Relaxed point defects in ZrCaCu2O4 (P2/c)

Each is one defect in a periodic cell, named by the atoms that it adds and removes. Nearby atoms may have rearranged, and its site needn't be the most stable one. Unless it was free, the lattice is the bulk crystal's, which may come from another functional.

One O vacancy (Ca8Cu16O31Zr8, charge +2), loosely relaxed in r2SCAN:
63
Lattice="4.17 -6.8966 5.5002 4.17 6.8966 5.5002 -3.766 0 11.0459" pbc="T T T"
O -0.117 0.712 3.478
Cu 1.615 -2.355 4.094
Cu 1.6 0.652 4.123
O 3.355 -2.429 4.541
O 3.296 4.478 4.581
O 3.306 0.697 4.792
O -1.001 -0.758 6.237
Ca 3.629 -2.638 6.749
Zr 3.742 0.842 6.846
Zr 3.762 -6.033 6.881
Cu 0.693 -0.777 6.932
Cu 0.693 2.339 6.858
Ca 3.75 4.253 6.889
O 2.441 -4.507 7.345
O 2.434 2.331 7.36
O 2.428 -0.818 7.562
O 4.036 0.628 9.015
O -2.017 0.712 9.004
O 4.041 4.487 9.154
Cu -0.18 -2.334 9.53
Ca 2.593 -4.455 9.62
Zr 2.443 -0.625 9.637
Ca 2.786 2.646 9.646
Zr 2.751 5.982 9.646
Cu -0.345 0.741 9.684
Cu 5.744 0.674 9.653
O 1.616 -2.425 9.991
O 1.468 4.478 10.108
O 7.461 0.723 10.286
O 1.341 0.864 10.347
Cu 5.819 -1.638 10.358
O 3.133 -0.692 11.636
O -2.915 -0.741 11.753
O 3.124 -4.527 11.862
O 3.12 2.404 11.936
Cu 4.827 -0.702 12.329
Zr 1.852 -6.049 12.415
Ca 1.866 -2.618 12.358
Cu -1.206 -0.677 12.418
Cu -1.205 2.339 12.406
Cu 4.863 2.372 12.388
Ca 1.808 4.293 12.403
Zr 1.847 0.924 12.502
O 0.582 -4.502 12.827
O 0.537 2.393 12.898
O 0.526 -0.726 13.028
O 6.518 -0.736 13.027
O 2.174 0.744 14.542
O 2.158 -2.402 14.65
O 2.19 4.502 14.719
Ca 0.872 -4.313 15.132
Cu 3.893 -2.35 15.148
Zr 0.863 -0.902 15.13
Cu 3.858 0.648 15.233
Ca 0.827 2.611 15.191
Zr 0.855 5.985 15.152
O 5.578 0.657 15.827
O 1.253 -0.797 17.245
O 1.218 -4.478 17.446
O 1.246 2.352 17.473
Cu 2.986 -0.693 17.841
Cu 3 2.294 17.904
O 4.668 -0.742 18.565

One O vacancy (Ca8Cu16O31Zr8, charge +1, atomic moments summing to 0.5 μB), loosely relaxed in r2SCAN:
63
Lattice="4.17 -6.8966 5.5002 4.17 6.8966 5.5002 -3.766 0 11.0459" pbc="T T T"
O -0.108 0.715 3.475
Cu 1.611 -2.348 4.136
Cu 1.605 0.667 4.125
O 3.353 -2.419 4.603
O 3.262 4.509 4.569
O 3.306 0.714 4.794
O -0.993 -0.739 6.236
Ca 3.71 -2.617 6.834
Cu 0.696 2.36 6.826
Zr 3.725 -6.036 6.873
Cu 0.707 -0.758 6.938
Zr 3.73 0.87 6.868
Ca 3.701 4.283 6.869
O 2.426 2.369 7.341
O 2.452 -4.48 7.36
O 2.44 -0.8 7.586
O -1.991 0.712 9.013
O 4.036 0.744 8.998
O 4.037 4.492 9.159
Ca 2.677 -4.397 9.642
Cu -0.199 -2.328 9.56
Ca 2.75 2.642 9.642
Zr 2.749 6 9.636
Zr 2.635 -0.718 9.683
Cu 5.727 0.595 9.681
Cu -0.291 0.679 9.668
Cu 5.574 -2.005 9.924
O 1.59 -2.418 10.015
O 1.463 4.501 10.126
O 7.458 0.715 10.288
O 1.415 0.773 10.326
O 3.111 -0.707 11.739
O -2.917 -0.74 11.754
O 3.112 -4.511 11.9
O 3.126 2.405 11.936
Cu 4.892 -0.797 12.192
Zr 1.853 -6.04 12.428
Ca 1.835 -2.614 12.379
Cu -1.208 -0.676 12.416
Cu -1.203 2.341 12.404
Cu 4.876 2.401 12.389
Ca 1.837 4.3 12.417
Zr 1.855 0.911 12.485
O 0.559 -4.508 12.847
O 0.542 2.407 12.885
O 6.537 -0.739 13.022
O 0.51 -0.715 13.054
O 2.178 0.746 14.542
O 2.146 -2.402 14.675
O 2.172 4.509 14.731
Ca 0.862 -4.314 15.146
Cu 3.884 -2.348 15.175
Zr 0.854 -0.893 15.15
Cu 3.867 0.681 15.244
Ca 0.815 2.622 15.179
Zr 0.822 5.99 15.159
O 5.6 0.696 15.825
O 1.255 -0.752 17.251
O 1.221 -4.5 17.444
O 1.227 2.385 17.455
Cu 2.974 -0.683 17.878
Cu 2.984 2.326 17.879
O 4.672 -0.737 18.561

One Ca vacancy (Ca7Cu16O32Zr8, charge -2), loosely relaxed in r2SCAN:
63
Lattice="4.17 -6.8966 5.5002 4.17 6.8966 5.5002 -3.766 0 11.0459" pbc="T T T"
O -0.095 0.7 3.49
Cu 1.576 -2.354 4.037
Cu 1.61 0.679 4.134
O 3.412 4.484 4.573
O 3.314 0.739 4.776
O -1.064 -0.722 6.225
Zr 3.708 -5.981 6.878
Cu 0.619 -0.622 6.913
Zr 3.702 0.806 6.877
Cu 0.684 2.348 6.861
Ca 3.703 4.276 6.877
O 2.431 2.404 7.326
O 2.33 -4.673 7.382
O 2.293 -0.587 7.595
O 4.085 0.733 8.981
O -1.975 0.752 9
O 3.983 4.484 9.184
O 4.074 -2.365 9.384
Ca 2.812 -4.243 9.556
Zr 2.766 -0.91 9.588
Cu 5.786 0.679 9.627
Ca 2.727 2.583 9.616
Zr 2.717 6.028 9.618
Cu 5.821 -2.361 9.717
Cu -0.272 -2.348 9.652
Cu -0.275 0.688 9.666
O 1.464 -2.415 10.11
O 1.461 4.487 10.127
O 1.43 0.732 10.315
O 7.493 0.705 10.268
O 3.131 -0.702 11.746
O -2.915 -0.785 11.764
O 3.103 -4.48 11.906
O 3.07 2.436 11.891
Zr 1.823 -5.984 12.399
Ca 1.819 -2.58 12.398
Cu -1.208 -0.679 12.419
Cu 4.846 -0.679 12.388
Zr 1.821 0.876 12.399
Cu -1.144 2.289 12.387
Cu 4.783 2.286 12.419
Ca 1.819 4.307 12.4
O 0.54 -4.48 12.896
O 0.571 2.436 12.914
O 6.553 -0.781 13.04
O 0.508 -0.697 13.057
O 2.201 0.73 14.486
O 2.163 -2.416 14.689
O 2.165 4.488 14.676
Cu 3.905 0.686 15.135
Cu 3.898 -2.349 15.154
Zr 0.864 -0.909 15.217
Ca 0.908 2.584 15.192
Zr 0.908 6.029 15.189
Ca 0.818 -4.241 15.251
O -0.444 -2.362 15.421
O 5.605 0.755 15.801
O 1.346 -0.586 17.207
O 1.311 -4.665 17.421
O 1.213 2.4 17.479
Cu 3.022 -0.62 17.886
Cu 2.96 2.348 17.938
O 4.703 -0.717 18.579

One Cu vacancy (Ca8Cu15O32Zr8, charge -1), loosely relaxed in r2SCAN:
63
Lattice="4.17 -6.8966 5.5002 4.17 6.8966 5.5002 -3.766 0 11.0459" pbc="T T T"
O -0.164 0.721 3.461
Cu 1.608 -2.457 4.128
O 3.347 -2.41 4.586
O 3.354 4.488 4.589
O 3.394 0.726 4.796
O -1.03 -0.72 6.255
Zr 3.678 0.871 6.802
Ca 3.704 -2.61 6.871
Ca 3.697 4.286 6.877
Zr 3.732 -6.024 6.952
Cu 0.647 -0.693 6.976
Cu 0.651 2.363 6.96
O 2.424 -4.485 7.336
O 2.411 2.396 7.348
O 2.38 -0.73 7.545
O -1.984 0.725 9.004
O 4.077 0.72 8.971
O 4.033 -2.409 9.165
O 4.039 4.486 9.168
Ca 2.772 -4.312 9.644
Cu 5.779 -2.319 9.629
Zr 2.773 -0.869 9.634
Cu -0.273 0.673 9.65
Cu 5.783 0.682 9.629
Ca 2.748 2.608 9.627
Zr 2.814 6.058 9.634
Cu -0.272 -2.332 9.652
O 1.477 -2.395 10.111
O 1.476 4.521 10.098
O 1.438 0.73 10.295
O 7.49 0.725 10.285
O 3.138 -0.722 11.735
O -2.913 -0.735 11.76
O 3.092 -4.483 11.944
O 3.104 2.406 11.918
Cu -1.18 -0.692 12.332
Cu -1.179 2.366 12.343
Zr 1.821 -6.012 12.402
Ca 1.818 -2.588 12.413
Cu 4.849 -0.698 12.376
Zr 1.822 0.884 12.392
Cu 4.855 2.361 12.358
Ca 1.818 4.309 12.383
O 0.538 -4.492 12.886
O 0.551 2.412 12.858
O 6.55 -0.766 13.022
O 0.497 -0.715 13.051
O 2.201 0.725 14.476
O 2.146 -2.376 14.701
O 2.148 4.501 14.69
Ca 0.881 -4.287 15.182
Cu 3.896 -2.34 15.152
Zr 0.808 -0.841 15.177
Cu 3.897 0.681 15.151
Ca 0.858 2.588 15.164
Zr 0.85 6.025 15.175
O 5.594 0.73 15.825
O 1.259 -0.771 17.284
O 1.231 -4.5 17.456
O 1.218 2.411 17.468
Cu 2.959 -0.696 17.934
Cu 2.957 2.359 17.942
O 4.671 -0.717 18.569

One Zr vacancy (Ca8Cu16O32Zr7, charge -4), loosely relaxed in r2SCAN:
63
Lattice="4.17 -6.8966 5.5002 4.17 6.8966 5.5002 -3.766 0 11.0459" pbc="T T T"
O -0.099 0.652 3.869
Cu 1.61 -2.363 4.135
Cu 1.608 0.716 4.366
O 3.359 -2.337 4.544
O 3.353 4.445 4.581
O 3.382 0.745 4.781
O -1.068 -0.771 6.302
Cu 0.684 2.346 6.839
Ca 3.695 -2.629 6.877
Cu 0.658 -0.708 6.885
Zr 3.696 0.912 6.874
Ca 3.704 4.412 6.877
O 2.422 2.439 7.328
O 2.197 -4.032 7.529
O 2.368 -0.674 7.53
O -1.959 0.716 8.977
O 4.014 0.737 8.971
O 4.036 -2.34 9.215
O 4.044 4.444 9.176
Cu 5.789 0.714 9.385
Ca 2.82 -4.362 9.561
Cu -0.282 -2.379 9.604
Cu 5.787 -2.368 9.622
Zr 2.682 -0.907 9.615
Cu -0.275 0.675 9.643
Ca 2.737 2.616 9.626
Zr 2.771 6.045 9.575
O 1.444 -2.411 10.154
O 1.473 4.434 10.179
O 1.42 0.737 10.3
O -2.722 -0.988 11.618
O 3.096 -0.744 11.708
O 3.095 -4.506 11.939
O 3.058 2.355 11.878
Cu -1.099 -0.845 12.331
Cu -1.111 2.619 12.346
Zr 1.818 -6.065 12.399
Ca 1.821 -2.638 12.399
Zr 1.814 0.863 12.398
Ca 1.811 4.278 12.397
Cu 4.739 -0.845 12.477
Cu 4.739 2.631 12.464
O 0.548 -4.501 12.862
O 0.572 2.354 12.932
O 0.542 -0.746 13.1
O 6.361 -0.992 13.188
O 2.212 0.731 14.5
O 2.181 -2.415 14.649
O 2.153 4.437 14.616
Ca 0.811 -4.363 15.247
Cu 3.909 -2.378 15.195
Zr 0.948 -0.907 15.197
Cu 3.904 0.674 15.163
Ca 0.901 2.614 15.184
Zr 0.856 6.049 15.232
O 5.59 0.717 15.823
O 1.431 -4.035 17.284
O 1.259 -0.68 17.277
O 1.219 2.43 17.477
Cu 2.97 -0.697 17.917
Cu 2.961 2.344 17.951
O 4.697 -0.765 18.499
O 3.729 0.657 20.928

One Zr vacancy (Ca8Cu16O32Zr7, charge -3, atomic moments summing to 1 μB), loosely relaxed in r2SCAN:
63
Lattice="4.17 -6.8966 5.5002 4.17 6.8966 5.5002 -3.766 0 11.0459" pbc="T T T"
O -0.089 0.657 3.865
Cu 1.61 -2.354 4.133
Cu 1.615 0.706 4.373
O 3.357 -2.339 4.557
O 3.353 4.444 4.57
O 3.389 0.751 4.779
O -1.059 -0.77 6.307
Ca 3.697 -2.588 6.876
Cu 0.667 -0.688 6.886
Zr 3.698 0.924 6.874
Cu 0.682 2.347 6.855
Ca 3.703 4.419 6.875
O 2.422 2.44 7.332
O 2.226 -4.076 7.49
O 2.376 -0.682 7.532
O -1.961 0.726 8.982
O 4.007 0.745 8.975
O 4.036 -2.342 9.2
O 4.042 4.443 9.185
Cu 5.782 0.71 9.385
Ca 2.851 -4.364 9.589
Cu -0.275 -2.364 9.618
Cu 5.785 -2.361 9.622
Zr 2.695 -0.898 9.616
Cu -0.268 0.672 9.625
Ca 2.716 2.624 9.623
Zr 2.777 6.052 9.579
O 7.486 0.66 9.889
O 1.459 -2.418 10.135
O 1.459 4.445 10.182
O 1.418 0.737 10.309
O -2.724 -0.979 11.614
O 3.095 -0.74 11.715
O 3.096 -4.504 11.94
O 3.088 2.355 11.899
Cu -1.104 -0.852 12.328
Zr 1.819 -6.066 12.399
Ca 1.818 -2.643 12.399
Zr 1.816 0.846 12.398
Cu -1.155 2.551 12.369
Cu 4.782 2.573 12.438
Ca 1.809 4.292 12.398
Cu 4.741 -0.855 12.478
O 0.545 -4.501 12.862
O 0.542 2.352 12.908
O 0.539 -0.737 13.094
O 6.359 -0.984 13.194
O 2.214 0.732 14.491
O 2.166 4.445 14.615
O 2.166 -2.422 14.667
Ca 0.778 -4.364 15.218
Cu 3.9 -2.363 15.182
Zr 0.937 -0.897 15.196
Cu 3.899 0.672 15.177
Ca 0.916 2.624 15.186
Zr 0.851 6.053 15.231
O 5.592 0.728 15.819
O 1.408 -4.073 17.312
O 1.258 -0.687 17.276
O 1.219 2.432 17.473
Cu 2.966 -0.681 17.92
Cu 2.962 2.344 17.939
O 4.693 -0.763 18.498

One interstitial O atom (Ca8Cu16O33Zr8, charge -2), loosely relaxed in r2SCAN:
65
Lattice="4.17 -6.8966 5.5002 4.17 6.8966 5.5002 -3.766 0 11.0459" pbc="T T T"
O -0.285 0.747 3.74
Cu 1.527 -2.286 4.146
Cu 1.507 0.684 4.338
O 3.284 -2.327 4.52
O 3.267 4.469 4.547
O 3.318 0.7 4.814
O -1.045 -0.72 6.201
Cu 0.73 -0.554 6.697
Ca 3.642 -2.603 6.82
Zr 3.695 0.876 6.84
Cu 0.718 2.26 6.783
Ca 3.703 4.303 6.846
Zr 4.174 -5.991 7.038
O 2.573 -4.569 7.347
O 2.437 2.412 7.367
O 2.375 -0.701 7.54
O -2.006 0.725 8.99
O 4.114 0.712 8.973
O 3.957 -2.446 9.134
O 3.966 4.507 9.155
Ca 2.594 -4.305 9.608
Cu 5.688 -2.365 9.629
Zr 2.764 -0.875 9.625
Ca 2.775 2.602 9.642
Zr 2.633 6.036 9.572
Cu -0.315 0.708 9.717
Cu -0.358 -2.32 9.816
Cu 5.785 0.633 9.769
O 1.432 -2.336 10.137
O 1.438 4.438 10.158
O 1.44 0.737 10.284
O 7.536 0.697 10.339
O -2.879 -0.898 11.646
O 3.21 -0.709 11.699
O 3.118 -4.505 11.892
O 3.232 2.34 11.919
Cu -1.148 2.552 12.148
Cu 4.969 -0.615 12.249
Cu -1.114 -0.765 12.272
Cu 5.013 2.232 12.301
Zr 1.859 -6.036 12.403
Ca 1.887 -2.596 12.397
Zr 1.835 0.895 12.375
Ca 1.944 4.282 12.412
O 0.605 2.444 12.743
O 0.544 -4.489 12.76
O 0.599 -0.75 13.012
O 6.648 -0.684 12.994
O -1.94 0.904 13.362
O 2.131 0.775 14.493
O 2.115 -2.43 14.693
O 2.101 4.451 14.704
Ca 0.693 -4.297 15.068
Zr 0.869 -0.876 15.134
Ca 0.72 2.587 15.072
Zr 0.797 6.008 15.145
Cu 3.818 -2.473 15.345
Cu 3.775 0.71 15.27
O 5.491 0.701 15.848
O 1.221 -4.261 17.205
O 1.263 -0.746 17.237
O 1.205 2.399 17.376
Cu 2.975 2.4 17.749
Cu 3.001 -0.801 17.809
O 4.69 -0.758 18.518

One interstitial O atom (Ca8Cu16O33Zr8, charge -1, atomic moments summing to 1 μB), loosely relaxed in r2SCAN:
65
Lattice="4.17 -6.8966 5.5002 4.17 6.8966 5.5002 -3.766 0 11.0459" pbc="T T T"
O -0.258 0.718 3.696
Cu 1.501 -2.325 4.137
Cu 1.521 0.658 4.278
O 3.26 -2.337 4.519
O 3.273 4.488 4.55
O 3.301 0.689 4.844
O -1.021 -0.726 6.187
Cu 0.725 -0.624 6.744
Ca 3.651 -2.597 6.813
Cu 0.728 2.305 6.799
Ca 3.7 4.303 6.842
Zr 3.782 0.873 6.88
Zr 4.104 -5.98 7.022
O 2.563 -4.57 7.329
O 2.457 2.38 7.337
O 2.388 -0.692 7.524
O -1.998 0.733 8.997
O 4.109 0.717 8.994
O 3.962 -2.44 9.127
O 3.938 4.497 9.154
Ca 2.612 -4.309 9.607
Cu 5.689 -2.341 9.64
Zr 2.745 -0.884 9.615
Ca 2.732 2.595 9.634
Zr 2.607 6.018 9.574
Cu -0.308 0.687 9.728
Cu -0.352 -2.332 9.789
Cu 5.778 0.656 9.788
O 1.431 -2.356 10.129
O 1.396 4.442 10.161
O 1.438 0.724 10.3
O 7.526 0.705 10.355
O -2.885 -0.844 11.684
O 3.204 -0.715 11.696
O 3.139 -4.508 11.886
O 3.221 2.348 11.908
Cu -1.169 2.432 12.201
Cu -1.117 -0.73 12.278
Cu 4.955 -0.615 12.261
Cu 4.999 2.249 12.284
Zr 1.878 -6.037 12.403
Ca 1.892 -2.601 12.392
Zr 1.861 0.885 12.386
Ca 1.961 4.284 12.418
O 0.564 -4.498 12.75
O 0.603 2.44 12.741
O 0.59 -0.747 13.016
O 6.636 -0.679 12.994
O -1.914 1.054 13.419
O 2.126 0.768 14.502
O 2.087 -2.429 14.694
O 2.097 4.456 14.716
Ca 0.675 -4.298 15.05
Zr 0.839 -0.874 15.13
Ca 0.715 2.589 15.079
Zr 0.807 6.016 15.153
Cu 3.795 -2.419 15.286
Cu 3.782 0.698 15.258
O 5.504 0.699 15.84
O 1.232 -4.298 17.196
O 1.288 -0.755 17.235
O 1.231 2.414 17.37
Cu 3.002 2.388 17.731
Cu 3.024 -0.757 17.813
O 4.708 -0.754 18.525

One interstitial Ca atom (Ca9Cu16O32Zr8, charge +2), loosely relaxed in r2SCAN:
65
Lattice="4.17 -6.8966 5.5002 4.17 6.8966 5.5002 -3.766 0 11.0459" pbc="T T T"
O -0.08 0.694 3.499
Cu 1.598 -2.364 4.111
Cu 1.658 0.656 4.066
O 3.368 -2.389 4.544
O 3.338 4.473 4.581
O 3.345 0.702 4.796
O -0.987 -0.656 6.198
Zr 3.798 -6.016 6.91
Ca 3.588 -2.602 6.859
Cu 0.702 -0.589 6.885
Zr 3.716 0.88 6.908
Ca 3.686 4.287 6.885
Cu 0.645 2.369 6.978
O 2.465 -4.54 7.341
O 2.411 2.378 7.356
O 2.389 -0.706 7.555
O -2.018 0.688 8.969
O 4.083 0.737 9.005
O 4.037 -2.399 9.135
O 3.99 4.487 9.209
Ca 2.784 -4.301 9.648
Cu 5.778 -2.346 9.594
Cu -0.297 0.615 9.603
Cu 5.806 0.679 9.608
Ca 2.704 2.595 9.643
Zr 2.703 6.012 9.624
Zr 2.765 -0.892 9.651
Cu -0.255 -2.358 9.79
O 1.505 -2.414 10.165
O 1.398 0.707 10.296
O 7.5 0.723 10.311
O 1.354 4.52 10.264
O -2.906 -0.756 11.747
O 3.129 -0.709 11.758
O 3.152 2.298 11.911
O 3.083 -4.517 11.964
Zr 1.793 -6.031 12.386
Ca 1.828 -2.612 12.437
Cu -1.206 -0.701 12.424
Cu 4.82 -0.668 12.449
Zr 1.762 0.881 12.373
Cu 4.902 2.257 12.36
Ca 2.285 4.299 12.538
Cu -1.236 1.839 12.694
O 0.522 2.541 12.768
O 0.522 -4.496 12.873
O 6.554 -0.706 13.026
O 0.502 -0.755 13.083
Cu 4.161 -2.075 14.42
O 2.177 0.744 14.463
O 2.181 4.496 14.796
O 2.302 -2.391 14.855
Ca 0.835 -4.322 15.144
Cu 3.914 0.687 15.052
Zr 0.834 5.995 15.141
Zr 0.887 -0.864 15.179
Ca 0.874 2.606 15.153
O 5.585 0.734 15.792
Ca 3.433 -2.581 17.024
O 1.352 -0.78 17.287
O 1.215 2.403 17.442
O 1.325 -4.439 17.455
Cu 2.949 2.325 17.923
Cu 2.853 -0.176 18.327
O 4.64 -0.877 18.489

One interstitial Ca atom (Ca9Cu16O32Zr8, charge +1, atomic moments summing to 0.7 μB), loosely relaxed in r2SCAN:
65
Lattice="4.17 -6.8966 5.5002 4.17 6.8966 5.5002 -3.766 0 11.0459" pbc="T T T"
O -0.1 0.687 3.51
Cu 1.525 -2.345 4.123
Cu 1.642 0.664 4.072
O 3.306 -2.374 4.538
O 3.341 4.464 4.573
O 3.337 0.705 4.792
O -1.018 -0.653 6.159
Cu 0.682 -0.577 6.824
Zr 3.836 -6.028 6.93
Ca 3.575 -2.595 6.851
Zr 3.704 0.894 6.899
Ca 3.717 4.299 6.882
Cu 0.654 2.46 6.994
O 2.481 -4.541 7.34
O 2.429 2.405 7.361
O 2.362 -0.687 7.536
O -2.034 0.697 8.957
O 4.083 0.737 8.992
O 4.033 -2.383 9.122
O 3.92 4.511 9.21
Cu 5.782 -2.341 9.572
Zr 2.745 -0.878 9.647
Cu -0.317 0.638 9.594
Cu 5.808 0.686 9.61
Zr 2.53 5.986 9.554
Ca 2.798 -4.306 9.651
Ca 2.694 2.599 9.661
Cu -0.245 -2.36 9.811
O 1.516 -2.42 10.188
O 1.372 0.726 10.279
O 7.508 0.729 10.309
O 1.33 4.453 10.402
O -2.858 -0.748 11.731
O 3.132 -0.653 11.69
O 3.102 -4.525 11.948
O 3.157 2.291 11.935
Zr 1.803 -6.021 12.361
Cu -1.17 -0.742 12.426
Zr 1.765 0.863 12.367
Cu 4.907 2.242 12.388
Ca 1.954 -2.598 12.468
Cu 4.82 -0.694 12.511
Ca 2.318 4.307 12.541
Cu -1.252 1.84 12.755
O 0.515 2.509 12.801
O 0.549 -4.466 12.868
O 6.653 -0.679 12.926
O 0.537 -0.803 13.086
Cu 4.208 -2.053 14.408
O 2.152 0.726 14.457
O 2.188 4.508 14.806
Cu 3.945 0.581 14.915
O 2.292 -2.42 14.963
Ca 0.809 -4.308 15.147
Zr 0.822 6.001 15.145
Zr 0.895 -0.892 15.193
Ca 0.893 2.599 15.165
O 5.571 0.773 15.781
Ca 3.449 -2.648 17.02
O 1.318 -0.765 17.304
O 1.236 2.397 17.447
O 1.344 -4.418 17.463
Cu 2.973 2.343 17.928
Cu 2.837 -0.262 18.323
O 4.639 -0.858 18.504

One interstitial Cu atom (Ca8Cu17O32Zr8, charge +1), loosely relaxed in r2SCAN:
65
Lattice="4.17 -6.8966 5.5002 4.17 6.8966 5.5002 -3.766 0 11.0459" pbc="T T T"
O -0.102 0.728 3.431
Cu 1.594 0.692 4.137
Cu 1.586 -2.35 4.167
O 3.369 4.473 4.501
O 3.339 -2.399 4.603
O 3.321 0.753 4.75
O -0.984 -0.673 6.186
Zr 3.651 -6.024 6.842
Cu 0.744 -0.654 6.775
Cu 0.7 2.339 6.8
Ca 3.808 -2.608 6.883
Zr 3.682 0.877 6.853
Ca 3.716 4.285 6.856
O 2.44 -4.46 7.308
O 2.425 2.418 7.31
O 2.412 -0.751 7.517
O -1.994 0.728 8.958
O 4.054 0.736 8.961
O 4.022 4.482 9.149
O 4.019 -2.407 9.199
Ca 2.721 -4.294 9.608
Zr 2.744 -0.869 9.624
Ca 2.709 2.606 9.603
Zr 2.755 6.013 9.608
Cu 5.746 -2.365 9.693
Cu -0.264 -2.304 9.732
Cu -0.317 0.667 9.695
Cu 5.738 0.703 9.676
O 1.483 -2.386 10.139
O 7.478 0.685 10.241
O 1.471 4.516 10.152
O 1.407 0.734 10.282
O -2.914 -0.745 11.746
O 3.136 -0.684 11.722
O 3.111 -4.521 11.891
O 3.12 2.344 11.887
Zr 1.809 -6.006 12.337
Cu -1.18 -0.69 12.325
Cu 4.865 -0.663 12.316
Cu -1.184 2.24 12.288
Cu 4.879 2.329 12.298
Ca 1.898 -2.596 12.409
Zr 1.795 0.873 12.36
Ca 2.089 4.311 12.399
O 0.556 -4.478 12.833
O 0.537 2.508 12.869
O 0.502 -0.732 13.023
O 6.552 -0.749 13.007
Cu -0.621 4.25 13.403
O 2.184 0.71 14.447
O 2.138 -2.4 14.715
O 2.184 4.496 14.705
Ca 0.821 -4.293 15.122
Zr 0.829 -0.886 15.128
Cu 3.871 -2.333 15.248
Cu 3.866 0.638 15.161
Ca 1 2.563 15.207
Zr 0.955 6.055 15.187
O 5.585 0.72 15.771
O 1.267 -0.689 17.205
O 1.233 -4.573 17.382
O 1.23 2.39 17.473
Cu 3.014 -0.628 17.731
Cu 2.983 2.345 17.879
O 4.683 -0.802 18.521

One interstitial Zr atom (Ca8Cu16O32Zr9, charge +4), loosely relaxed in r2SCAN:
65
Lattice="4.17 -6.8966 5.5002 4.17 6.8966 5.5002 -3.766 0 11.0459" pbc="T T T"
O -0.002 0.763 3.403
Cu 1.691 0.709 4.123
Cu 1.692 -2.341 4.228
O 3.421 0.7 4.748
O 3.422 -2.426 4.801
O -0.925 -0.885 6.273
Cu 0.906 -0.291 6.403
Zr 3.708 -6.02 6.837
Zr 3.78 0.9 6.834
Ca 3.77 4.298 6.839
Zr 3.839 -2.597 6.853
Cu 0.758 2.264 6.85
O 2.442 -4.223 7.245
O 2.494 2.366 7.331
O 2.425 -0.956 7.404
Ca 0.249 -2.639 7.755
O 4.136 -2.422 8.93
O 4.125 0.66 8.925
O -1.863 0.734 8.993
O 4.16 4.495 9.133
Cu 5.921 -2.383 9.438
Ca 2.871 -4.323 9.642
Zr 2.805 -0.859 9.608
Ca 2.858 2.615 9.616
Zr 2.887 6.005 9.641
Cu -0.174 0.666 9.691
Cu 5.815 0.665 9.66
O 1.434 -2.387 9.929
O 1.535 4.516 9.956
Cu -0.435 -2.015 10.32
O 1.56 0.721 10.294
O 7.552 0.739 10.263
O 3.223 -0.796 11.658
O -2.854 -0.625 11.764
O 3.192 -4.51 11.895
Cu 5.039 1.867 11.971
O 3.228 2.497 12.01
Ca 1.416 4.304 12.223
Cu -1.12 -0.661 12.35
Cu 4.918 -0.669 12.341
Zr 1.919 -6.036 12.393
Ca 1.882 -2.636 12.354
Zr 1.966 0.877 12.403
Cu -1.203 2.362 12.433
O 0.627 -4.522 12.817
O 0.562 2.271 12.827
O 0.572 -0.734 13.038
O 6.619 -0.665 13.006
O 2.302 0.67 14.503
O 2.349 4.529 14.522
O 2.18 -2.421 14.644
Cu 3.951 -2.345 15.013
Ca 0.935 -4.316 15.1
Zr 0.959 -0.879 15.088
Ca 1.005 2.605 15.116
Zr 1.008 6.023 15.129
Cu 4.01 0.586 15.174
O -0.286 4.503 15.567
O 5.734 0.696 15.8
O 1.251 -0.903 17.32
O 1.301 2.365 17.412
O 1.206 -4.298 17.49
Cu 3.06 2.368 17.834
Cu 2.946 -0.7 18.007
O 4.679 -0.653 18.581

One interstitial Zr atom (Ca8Cu16O32Zr9, charge +3, atomic moments summing to 0.8 μB), loosely relaxed in r2SCAN:
65
Lattice="4.17 -6.8966 5.5002 4.17 6.8966 5.5002 -3.766 0 11.0459" pbc="T T T"
O -0.054 0.771 3.35
Cu 1.648 0.68 4.07
Cu 1.701 -2.347 4.236
O 3.375 0.691 4.742
O 3.435 -2.437 4.8
O -0.927 -0.868 6.256
Cu 0.895 -0.325 6.414
Zr 3.492 -6.005 6.769
Zr 3.774 0.885 6.839
Zr 3.833 -2.605 6.869
Cu 0.775 2.285 6.859
Ca 3.829 4.293 6.854
O 2.38 -4.071 7.32
O 2.514 2.378 7.338
O 2.428 -0.937 7.4
Ca 0.315 -2.723 7.766
O 4.16 -2.389 8.95
O 4.127 0.643 8.906
O -1.829 0.726 8.971
O 4.172 4.489 9.153
Cu 5.936 -2.328 9.472
Zr 2.817 -0.845 9.624
Ca 2.894 2.619 9.629
Zr 2.882 6.009 9.61
Ca 2.914 -4.31 9.653
Cu -0.148 0.666 9.675
Cu 5.795 0.641 9.784
O 1.444 -2.385 9.939
O 1.538 4.508 9.974
O 7.634 0.751 10.172
Cu -0.423 -2.005 10.307
O 1.577 0.751 10.301
O 3.183 -0.817 11.669
O -2.903 -0.614 11.765
O 3.203 -4.503 11.91
Cu 5.028 1.747 11.896
O 3.212 2.547 12.062
Ca 1.454 4.293 12.241
Cu -1.165 -0.635 12.349
Cu 4.946 -0.628 12.25
Zr 1.928 -6.048 12.381
Ca 1.866 -2.631 12.353
Zr 1.988 0.897 12.409
Cu -1.249 2.348 12.473
O 0.641 -4.528 12.83
O 0.535 2.262 12.825
O 6.631 -0.79 13.018
O 0.541 -0.719 13.036
O 2.286 0.678 14.512
O 2.361 4.512 14.536
O 2.187 -2.393 14.638
Cu 3.955 -2.337 15.027
Ca 0.999 -4.316 15.115
Zr 0.929 -0.875 15.081
Ca 0.98 2.605 15.114
Zr 1.032 6.031 15.149
Cu 4.003 0.634 15.175
O -0.269 4.505 15.579
O 5.733 0.716 15.786
O 1.262 -0.889 17.306
O 1.321 2.33 17.397
O 1.151 -4.322 17.512
Cu 3.082 2.325 17.821
Cu 2.978 -0.719 17.963
O 4.701 -0.666 18.571
